Relaxed structures: Im-3m V(110) on Fm-3m CaF2(111)

8 cells of V(110) on 4 of CaF2(111), with [3-31] along [1-21]; the film is strained by +3.6% and −1.9% in the plane and −1.1% along its normal. The learned potential PET-MAD placed the film on the substrate, for up to three pairs of terminations. DFT then relaxed up to 6 Å on each side of the interface, with the rest of the substrate held and the rest of the film rigid, and the same atoms of each slab alone.

The interface (Ca24F48V48), relaxed in r2SCAN+rVV10:
120
Lattice="0 6.6465 0 -7.6747 0 0 0 0 43.2" pbc="T T F"
F -7.67 0.002 6.75
F -3.833 0.002 6.75
F -5.752 3.325 6.75
F -1.914 3.325 6.75
Ca -5.754 1.106 7.559
Ca -1.917 1.106 7.559
Ca -7.673 4.429 7.559
Ca -3.835 4.429 7.559
F -7.67 2.216 8.349
F -3.833 2.216 8.349
F -5.752 5.539 8.349
F -1.914 5.539 8.349
F -5.756 1.107 9.891
F -1.918 1.107 9.891
F -3.837 4.431 9.891
F 0 4.431 9.891
Ca -3.841 2.215 10.675
Ca -0.004 2.215 10.675
Ca -5.76 5.538 10.675
Ca -1.922 5.538 10.675
F -5.756 3.322 11.464
F -1.919 3.322 11.464
F -3.837 6.645 11.464
F 0 6.645 11.464
F -3.837 2.216 13.035
F 0 2.216 13.035
F -5.756 5.539 13.035
F -1.919 5.539 13.035
Ca -3.837 0 13.818
Ca 0 0 13.818
Ca -5.756 3.323 13.818
Ca -1.919 3.323 13.818
F -5.756 1.108 14.601
F -1.919 1.108 14.601
F -3.837 4.431 14.601
F 0 4.431 14.601
F -3.837 0 16.168
F 0 0 16.168
F -5.756 3.323 16.168
F -1.919 3.323 16.168
Ca -5.756 1.108 16.951
Ca -1.919 1.108 16.951
Ca -3.837 4.431 16.951
Ca 0 4.431 16.951
F -3.837 2.216 17.735
F 0 2.216 17.735
F -5.756 5.539 17.735
F -1.919 5.539 17.735
F -5.774 1.111 19.289
F -1.913 1.118 19.303
F -0.001 4.42 19.283
F -3.855 4.458 19.297
Ca -3.857 2.232 20.033
Ca -0.039 2.224 20.109
Ca -5.755 5.531 20.076
Ca -1.907 5.568 20.092
F -3.845 0.071 20.842
F -1.979 3.385 20.811
F -7.623 6.598 20.832
F -5.782 3.285 20.858
F -0.393 1.864 22.449
F -3.853 2.327 22.381
F -7.66 4.354 22.533
F -5.484 5.574 22.529
F -2.092 5.724 22.552
Ca -1.898 3.414 23.112
Ca -3.853 0.224 23.223
Ca -5.801 3.378 23.152
Ca -7.596 6.472 23.178
F -5.858 1.255 24.026
F -3.702 4.062 24.456
F -2.663 1.695 24.656
V -6.471 1.57 26.07
V -2.635 4.891 26.206
V -1.435 2.306 26.252
V -4.56 3.333 26.251
V -7.383 3.95 26.267
V -3.381 0.63 26.373
V -5.46 5.717 26.364
V -0.635 6.37 26.425
V -4.965 1.131 28.213
V -3.052 2.781 28.224
V -2.087 0.257 28.32
V -0.155 1.922 28.322
V -5.93 3.59 28.281
V -1.15 4.394 28.286
V -4.017 5.253 28.294
V -6.866 6.08 28.287
V -3.54 0.677 30.375
V -6.4 1.523 30.362
V -1.623 2.355 30.377
V -4.499 3.175 30.35
V -7.366 3.985 30.374
V -2.583 4.816 30.391
V -5.452 5.679 30.377
V -0.658 6.496 30.363
V -2.095 0.264 32.436
V -4.973 1.095 32.436
V -0.176 1.926 32.436
V -3.054 2.757 32.436
V -5.933 3.588 32.436
V -1.136 4.418 32.436
V -4.014 5.249 32.436
V -6.892 6.08 32.436
V -3.537 0.679 34.552
V -6.415 1.51 34.552
V -1.618 2.341 34.552
V -4.496 3.171 34.552
V -7.374 4.002 34.552
V -2.578 4.833 34.552
V -5.456 5.664 34.552
V -0.659 6.495 34.552
V -2.1 0.262 36.494
V -4.978 1.093 36.494
V -0.181 1.924 36.494
V -3.059 2.755 36.494
V -5.937 3.585 36.494
V -1.141 4.416 36.494
V -4.019 5.247 36.494
V -6.897 6.078 36.494

The strained slab of Im-3m V(110) alone (V48), relaxed in r2SCAN+rVV10:
48
Lattice="0 6.6465 0 -7.6747 0 0 0 0 24" pbc="T T F"
V -3.393 0.665 6.899
V -6.271 1.496 6.899
V -1.475 2.326 6.899
V -4.353 3.157 6.899
V -7.231 3.988 6.899
V -2.434 4.819 6.899
V -5.312 5.65 6.899
V -0.515 6.481 6.899
V -1.954 0.248 8.867
V -4.832 1.079 8.867
V -0.035 1.91 8.867
V -2.913 2.741 8.867
V -5.791 3.572 8.867
V -0.995 4.402 8.867
V -3.873 5.233 8.867
V -6.751 6.064 8.867
V -3.392 0.665 10.976
V -6.27 1.495 10.976
V -1.474 2.326 10.976
V -4.351 3.157 10.976
V -7.229 3.988 10.976
V -2.433 4.819 10.976
V -5.311 5.649 10.976
V -0.514 6.48 10.976
V -1.954 0.249 13.03
V -4.832 1.08 13.03
V -0.035 1.911 13.03
V -2.913 2.742 13.03
V -5.791 3.572 13.03
V -0.995 4.403 13.03
V -3.873 5.234 13.03
V -6.75 6.065 13.03
V -3.396 0.664 15.146
V -6.274 1.495 15.146
V -1.477 2.325 15.146
V -4.355 3.156 15.146
V -7.233 3.987 15.146
V -2.436 4.818 15.146
V -5.314 5.649 15.146
V -0.517 6.479 15.146
V -1.959 0.247 17.087
V -4.837 1.078 17.087
V -0.04 1.909 17.087
V -2.918 2.74 17.087
V -5.796 3.57 17.087
V -0.999 4.401 17.087
V -3.877 5.232 17.087
V -6.755 6.063 17.087
